Relaxed surfaces of GeBeAs2 (I-42d)

Miller indices refer to the conventional cell with roughly a = 5.4 Å, c = 10.9 Å. A slab's termination, or an adsorbate's site, needn't be the most stable one. Unless it was free, the lattice is the bulk crystal's, which may come from another functional.

A (110) slab (12 As, 6 Be and 6 Ge atoms), relaxed in r2SCAN:
24
Lattice="6.6336 0 0 -2.2379 6.2447 0 0 0 23.6623" pbc="T T F"
As -0.132 2.299 6.839
As 2.205 5.556 6.872
Be 6.425 0.191 7.506
Ge 1.908 3.23 7.456
Be -0.991 3.065 8.867
As -1.131 5.319 8.872
Ge 1.131 6.214 8.955
As 3.483 2.394 9.055
As 0.116 2.378 10.733
Be 2.261 3.095 10.88
Ge -2.172 6.19 10.906
As 2.177 5.343 10.99
As 3.296 2.221 12.672
Ge -1.053 3.067 12.756
Be 1.142 6.217 12.782
As -1.003 5.5 12.93
As 2.364 5.516 14.607
Ge 2.25 3.091 14.707
As -0.012 2.197 14.79
Be -2.11 6.187 14.795
Ge 3.027 0.107 16.207
Be 5.306 3.314 16.156
As 3.324 2.433 16.79
As -1.25 5.422 16.823

A (112) slab (16 As, 8 Be and 8 Ge atoms), relaxed in r2SCAN with the first 16 atoms held:
32
Lattice="6.6336 0 0 0 7.6367 0 0 0 24.1362" pbc="T T F"
As 0.072 3.71 10.072
As 3.389 5.836 10.072
As 6.581 0.108 10.249
As 3.265 1.801 10.249
Be 4.436 0 10.941
Be 1.119 1.909 10.941
Ge 4.436 3.818 10.941
Ge 1.119 5.728 10.941
As 1.191 2.017 13.195
As 4.508 7.528 13.195
As 4.383 3.927 13.372
As 1.067 5.619 13.372
Ge 2.238 0 14.064
Ge 5.555 1.909 14.064
Be 2.238 3.818 14.064
Be 5.555 5.728 14.064
As 5.536 1.967 6.793
As 2.219 7.579 6.793
As 2.111 3.932 7.434
As 5.428 5.613 7.434
Be 6.579 3.737 7.732
Be 3.262 5.809 7.732
Ge 0.009 0.039 7.782
Ge 3.325 1.87 7.782
As 2.284 3.806 16.339
As 5.601 5.74 16.339
As 2.233 0.049 16.51
As 5.549 1.86 16.51
Be 3.352 1.94 16.675
Be 0.035 7.605 16.675
Ge 0.091 3.84 17.466
Ge 3.408 5.706 17.466

A (102) slab (24 As, 12 Be and 12 Ge atoms), relaxed in r2SCAN:
48
Lattice="5.3999 0 0 0 15.3081 0 0 0 23.6844" pbc="T T F"
As 4 1.994 6.838
As 4.106 5.732 6.831
As 3.949 9.432 6.849
As 3.911 13.365 6.87
Be 5.127 3.873 7.439
Be 5.113 7.609 7.448
Ge 5.089 11.341 7.482
Ge 5.136 15.305 7.508
Ge 2.837 5.759 8.846
As 1.448 7.774 8.824
Be 2.821 9.568 8.895
Be 2.766 13.387 8.94
Ge 2.766 1.971 8.969
As 1.279 3.877 8.983
As 1.587 11.47 8.967
As 1.472 15.21 9.127
As 4.126 13.505 10.755
Be 0.053 0.019 10.93
As 4.275 1.938 10.891
Be 0.081 3.856 10.908
Ge 0.089 7.648 10.863
As 3.973 9.567 10.859
Ge 0.076 11.482 10.91
As 4.102 5.649 10.958
As 1.402 3.962 12.726
As 1.273 0.044 12.825
Ge 2.789 1.963 12.822
Be 2.781 5.755 12.777
As 1.575 7.673 12.793
Be 2.753 9.592 12.754
Ge 2.776 13.437 12.775
As 1.426 11.414 12.93
As 4.172 9.709 14.557
As 3.979 5.734 14.701
Ge 0.066 7.64 14.715
Be 0.066 11.532 14.744
As 4.287 13.449 14.718
Be 0.121 0.043 14.789
Ge 0.137 3.852 14.839
As 4.148 1.837 14.86
Be 2.413 2.002 16.236
Be 2.427 5.738 16.245
Ge 2.436 9.614 16.176
Ge 2.39 13.578 16.203
As 1.249 0.179 16.835
As 1.3 7.616 16.847
As 1.211 11.554 16.815
As 1.406 3.879 16.853

A (116) slab (28 As, 14 Be and 14 Ge atoms), relaxed in r2SCAN with the first 24 atoms held:
56
Lattice="7.6367 0 0 0 12.6745 0 0 0 24.16" pbc="T T F"
Be 1.909 1.757 10.218
Ge 5.728 1.757 10.218
Be 0 8.094 10.218
Ge 3.818 8.094 10.218
As 5.619 4.161 10.581
As 3.927 10.498 10.581
As 2.017 3.965 10.673
As 7.528 10.302 10.673
Ge 0 4.643 11.853
Be 3.818 4.643 11.853
Ge 1.909 10.98 11.853
Be 5.728 10.98 11.853
As 1.801 0.71 12.215
As 0.108 7.047 12.215
As 5.836 0.514 12.307
As 3.71 6.851 12.307
Be 0 1.192 13.487
Ge 3.818 1.192 13.487
Be 1.909 7.529 13.487
Ge 5.728 7.529 13.487
As 3.927 3.596 13.849
As 5.619 9.933 13.849
As 7.528 3.4 13.942
As 2.017 9.738 13.942
As 7.534 4.768 7.122
As 2.012 11.105 7.122
As 3.856 4.861 7.176
As 5.69 11.199 7.176
Ge 4.715 2.707 7.406
Ge 4.831 9.044 7.406
Be 7.029 2.729 7.516
Be 2.517 9.066 7.516
Ge 1.826 5.114 8.485
Be 5.776 5.182 8.486
Ge 0.083 11.451 8.485
Be 3.77 11.519 8.486
As 3.711 1.112 8.996
As 0.116 1.218 8.968
As 5.835 7.449 8.996
As 1.794 7.555 8.968
Be 5.663 3.938 15.14
Be 3.883 10.275 15.14
Ge 1.961 4.014 15.204
Ge 7.585 10.351 15.204
As 0.107 0.171 15.569
As 5.843 6.141 15.572
As 1.802 6.508 15.569
As 3.703 12.479 15.572
Be 2.034 0.969 16.379
Ge 5.618 0.976 16.4
Ge 3.928 7.313 16.4
Be 7.511 7.306 16.379
As 2.516 2.897 17.331
As 5.013 3.055 17.272
As 7.03 9.234 17.331
As 4.533 9.392 17.272

A (100) slab (16 As, 8 Be and 8 Ge atoms), relaxed in r2SCAN:
32
Lattice="5.3999 0 0 0 10.8489 0 0 0 25.006" pbc="T T F"
As 4.763 1.614 7.033
As 1.018 3.508 7.071
Ge 2.831 2.542 8.461
Ge 0.459 10.654 8.514
Be 0.314 4.957 8.632
Be 2.067 8.865 8.85
As 1.272 6.84 9.509
As 3.932 9.662 9.745
As 4.137 4.085 9.821
As 1.469 1.341 10.098
Be 0.062 2.736 11.145
Ge 2.652 5.495 11.105
Ge 5.28 8.162 11.108
Be 2.775 0.024 11.252
As 4.13 1.389 12.379
As 1.213 4.079 12.514
As 1.487 9.504 12.492
As 3.97 6.814 12.626
Be 5.325 5.449 13.754
Ge 0.048 0.071 13.901
Ge 2.82 2.737 13.898
Be 2.638 8.161 13.861
As 1.231 6.765 14.908
As 3.963 9.51 15.185
As 4.168 4.238 15.261
As 1.428 1.416 15.497
Be 0.633 3.44 16.156
Be 2.386 10.381 16.374
Ge 2.241 5.23 16.492
Ge 5.269 7.967 16.545
As 1.682 8.933 17.935
As 3.337 7.038 17.973

A (111) slab (24 As, 12 Be and 12 Ge atoms), relaxed in r2SCAN with the first 19 atoms held:
48
Lattice="7.6367 0 0 -3.8183 11.5013 0 0 0 24.3572" pbc="T T F"
Ge 1.909 1.925 10.204
Be 5.728 1.925 10.204
As -2.017 8.99 10.552
As 2.017 8.918 10.756
Ge 0 10.234 11.104
Be 3.818 10.234 11.104
As 0.108 5.798 11.452
As 3.71 5.726 11.656
Ge -1.909 7.041 12.005
Be 1.909 7.041 12.005
As 5.619 2.606 12.353
As 2.017 2.534 12.557
Ge 0 3.849 12.905
Be 3.818 3.849 12.905
As 3.927 10.915 13.253
As -0.108 10.843 13.457
Be 1.909 0.657 13.805
Ge 5.728 0.657 13.805
As 1.801 7.723 14.154
As -1.798 10.111 6.842
As 1.83 10.155 6.851
As 3.898 6.966 7.702
Be -0.019 10.985 7.822
Ge 3.899 10.969 7.772
Be -2.015 8.322 8.326
As -0.162 7.059 8.354
Ge 1.94 8.235 8.371
As 1.86 3.781 8.638
As 5.86 3.845 9.174
Be 0.076 5.06 9.23
Ge 3.814 5.103 9.255
As 3.928 0.684 9.662
As -0.102 0.618 9.871
As -1.764 7.691 14.35
Ge 3.808 8.958 14.694
Be 0.041 9.007 14.765
As 3.856 4.515 15.103
Be 5.72 5.641 15.151
As -0.004 4.541 15.274
Ge 1.98 5.94 15.868
As 1.936 1.412 16.004
Be 0.022 2.457 16.023
As 5.799 1.31 16.162
Ge 3.888 2.734 16.825
Ge -1.817 10.684 16.838
Be 1.914 10.707 16.827
As 0.129 9.412 17.058
As 3.762 9.436 17.074

A (114) slab (20 As, 10 Be and 10 Ge atoms), relaxed in r2SCAN with the first 16 atoms held:
40
Lattice="7.6367 0 0 3.8183 9.3672 0 0 0 23.9756" pbc="T T F"
Be 3.818 6.283 10.329
Ge 7.637 6.283 10.329
As 7.745 8.713 10.267
As 3.71 8.536 10.392
Ge 1.909 0.043 11.435
Be 5.728 0.043 11.435
As 1.801 2.473 11.372
As 5.836 2.296 11.498
Ge 3.818 3.17 12.541
Be 7.637 3.17 12.541
As 3.927 5.6 12.478
As 7.528 5.423 12.603
Be 5.728 6.297 13.646
Ge 9.546 6.297 13.646
As 9.438 8.727 13.584
As 5.836 8.55 13.709
As 5.803 8.781 6.74
As 9.553 8.902 6.802
Ge 8.67 6.834 7.401
Be 6.378 6.862 7.495
As 7.734 2.469 7.885
Be 7.594 9.328 8.023
Ge 0.106 0.034 8.094
As 3.666 2.124 8.55
Ge 5.798 3.126 9.14
Be 1.817 3.216 9.133
As 9.663 5.492 9.216
As 5.608 5.587 9.152
As 7.573 2.466 14.697
Be 3.872 0.046 14.77
Ge 7.591 0.031 14.801
As 3.792 2.324 14.851
Be 1.861 3.211 15.346
As 9.629 5.331 15.946
As 5.597 5.64 15.851
Ge 5.722 3.094 16.292
Be 3.698 6.618 16.484
Ge 7.681 6.652 16.488
As 8.351 8.829 17.022
As 10.844 8.67 17.095

A (211) slab (20 As, 10 Be and 10 Ge atoms), relaxed in r2SCAN with the first 15 atoms held:
40
Lattice="6.6336 0 0 0.04 10.1154 0 0 0 25.5251" pbc="T T F"
As 4.528 9.274 10.847
Ge 5.555 5.062 11.075
As 3.285 5.826 11.503
Ge 4.436 1.45 11.664
As 2.166 2.296 11.892
Be 3.357 7.953 12.254
As 1.211 8.635 12.415
Be 2.238 4.341 12.843
As 0.092 4.941 13.205
Ge 1.119 0.729 13.432
As 5.482 1.493 13.861
Ge 0.04 7.233 14.022
As 4.403 8.078 14.25
Be 5.555 3.621 14.611
As 3.409 4.302 14.772
Ge 0.227 0.874 6.968
As 4.403 0.825 7.067
As 3.242 7.227 7.535
As 2.111 3.474 8.203
Be 5.168 6.776 8.234
Be 4.081 2.579 8.419
Ge 3.394 9.444 8.675
As 1.045 0.005 9.11
Ge 2.341 5.638 9.214
As 0.109 6.631 9.642
Be 1.187 2.177 9.829
As 5.629 2.855 10.036
Be 6.667 8.728 10.499
Be 4.534 10.111 15.267
As 2.329 0.583 15.618
Ge 3.367 6.461 15.869
As 1.033 7.306 16.278
Ge 2.371 2.902 16.379
As 0.135 3.733 16.595
Be 0.789 9.525 16.615
Be 6.313 5.767 17.172
As 5.44 9.953 17.459
Ge 5.377 2.158 17.65
As 4.31 5.931 18.095
As 3.57 3.545 18.476

A (101) slab (24 As, 12 Be and 12 Ge atoms), relaxed in r2SCAN with the first 24 atoms held:
48
Lattice="6.6336 0 0 -2.2379 9.8649 0 0 0 29.007" pbc="T T F"
Be 4.436 3.935 11.18
Be 0 8.868 11.18
As 1.067 0.835 11.784
As 3.265 5.768 11.784
Be 5.555 0.481 12.389
Be 1.119 5.413 12.389
As 4.508 2.425 12.856
As 0.072 7.358 12.856
Ge 2.238 1.959 13.597
Ge 4.436 6.891 13.597
As 1.191 4.071 14.201
As 3.389 9.003 14.201
Ge 5.555 3.437 14.806
Ge 1.119 8.369 14.806
As 2.186 0.504 15.547
As 4.383 5.436 15.547
Be 2.238 4.915 16.014
Be -2.198 9.847 16.014
As 5.502 1.814 16.618
As 1.067 6.747 16.618
Be 3.357 1.46 17.223
Be -1.079 6.393 17.223
As 2.31 3.404 17.69
As 4.508 8.337 17.69
As 1.266 9.293 7.114
As 2.069 7.029 7.828
As 0.169 1.517 7.904
Be -0.752 9.593 7.987
Ge 4.563 0.936 8.783
Ge 0.216 6.149 9.101
As 3.499 3.122 9.225
As -1.197 8.007 9.396
Ge 1.283 2.398 9.876
Ge 3.181 7.452 10.043
As 0.002 4.37 10.679
As 2.121 9.452 10.793
Ge 0.076 2.931 18.44
Ge 2.25 7.829 18.465
As -1.053 5.011 19.003
As 3.33 0.101 19.073
Ge -1.223 9.396 19.725
Ge 3.48 3.945 19.757
Be 4.447 1.632 20.188
As 2.217 6.119 20.391
As -0.001 1.657 20.511
Be -0.036 6.251 20.519
Be 3.898 7.1 21.241
As -0.889 7.952 21.685
